Relaxed crystal structures

Li2EuSiO4 (P3121), relaxed in r2SCAN:
{"group": "P3_121", "cell": {"a": 5.005, "c": 12.415}, "sites": [["Eu", "3a", 0.4184, 0, "1/3"], ["Si", "3b", 0.2787, 0, "5/6"], ["Li", "6c", 0.6648, 0.5928, 0.2459], ["O", "6c", 0.965, 0.4521, 0.2732], ["O", "6c", 0.6923, 0.9327, 0.1632]]}

LiEuAlF6 (P-31c), relaxed in r2SCAN:
{"group": "P-31c", "cell": {"a": 5.068, "c": 10.342}, "sites": [["Eu", "2b", 0, 0, 0], ["Li", "2c", "1/3", "2/3", 0.25], ["Al", "2d", "2/3", "1/3", 0.25], ["F", "12i", 0.3872, 0.0291, 0.1496]]}

LiEuAlF6 (P21/c), relaxed in r2SCAN:
{"group": "P2_1/c", "cell": {"a": 5.122, "b": 9.881, "c": 8.827, "beta": 87.86}, "sites": [["Eu", "4e", 0.771, 0.186, 0.4346], ["Al", "4e", 0.2642, 0.1228, 0.7657], ["Li", "4e", 0.2851, 0.0663, 0.1324], ["F", "4e", 0.3891, 0.1562, 0.9521], ["F", "4e", 0.1501, 0.0806, 0.5815], ["F", "4e", 0.3883, 0.9525, 0.776], ["F", "4e", 0.1398, 0.2942, 0.7503], ["F", "4e", 0.9574, 0.0785, 0.8628], ["F", "4e", 0.5762, 0.179, 0.6893]]}

Li2Eu2Be3F12 (P213), relaxed in r2SCAN:
{"group": "P2_13", "cell": {"a": 9.494}, "sites": [["Eu", "4a", 0.0558, 0.0558, 0.0558], ["Eu", "4a", 0.2961, 0.2961, 0.2961], ["Li", "4a", 0.5874, 0.5874, 0.5874], ["Li", "4a", 0.8466, 0.8466, 0.8466], ["Be", "12b", 0.6364, 0.4651, 0.2917], ["F", "12b", 0.6598, 0.4711, 0.4482], ["F", "12b", 0.7863, 0.499, 0.2343], ["F", "12b", 0.5624, 0.3253, 0.2573], ["F", "12b", 0.5499, 0.5749, 0.1955]]}

LiEuCl3 (Pnma), relaxed in r2SCAN:
{"group": "Pnma", "cell": {"a": 7.336, "b": 9.37, "c": 6.497}, "sites": [["Eu", "4c", 0.1043, 0.25, 0.964], ["Li", "4b", 0, 0, 0.5], ["Cl", "4c", 0.4724, 0.25, 0.1163], ["Cl", "8d", 0.3178, 0.0566, 0.6773]]}

LiEuBr3 (Pnma), relaxed in r2SCAN:
{"group": "Pnma", "cell": {"a": 7.752, "b": 10.035, "c": 6.884}, "sites": [["Eu", "4c", 0.1081, 0.25, 0.9582], ["Li", "4b", 0, 0, 0.5], ["Br", "4c", 0.4688, 0.25, 0.1274], ["Br", "8d", 0.3199, 0.06, 0.6755]]}

LiEuBrCl2 (Pnma), relaxed in r2SCAN:
{"group": "Pnma", "cell": {"a": 7.343, "b": 10.004, "c": 6.545}, "sites": [["Eu", "4c", 0.097, 0.25, 0.9317], ["Li", "4b", 0, 0, 0.5], ["Br", "4c", 0.4727, 0.25, 0.1246], ["Cl", "8d", 0.3159, 0.0609, 0.6825]]}

LiEuCl3 (Cmcm), relaxed in r2SCAN:
{"group": "Cmcm", "cell": {"a": 3.965, "b": 12.277, "c": 9.103}, "sites": [["Eu", "4c", 0, 0.7451, 0.25], ["Li", "4a", 0, 0, 0], ["Cl", "4c", 0, 0.073, 0.25], ["Cl", "8f", 0, 0.3591, 0.0598]]}

LiEuCl3 (Pnma), relaxed in r2SCAN:
{"group": "Pnma", "cell": {"a": 7.912, "b": 4.187, "c": 13.084}, "sites": [["Eu", "4c", 0.4156, 0.25, 0.835], ["Li", "4c", 0.1175, 0.25, 0.0628], ["Cl", "4c", 0.2992, 0.25, 0.2083], ["Cl", "4c", 0.1611, 0.25, 0.4821], ["Cl", "4c", 0.0313, 0.25, 0.8849]]}
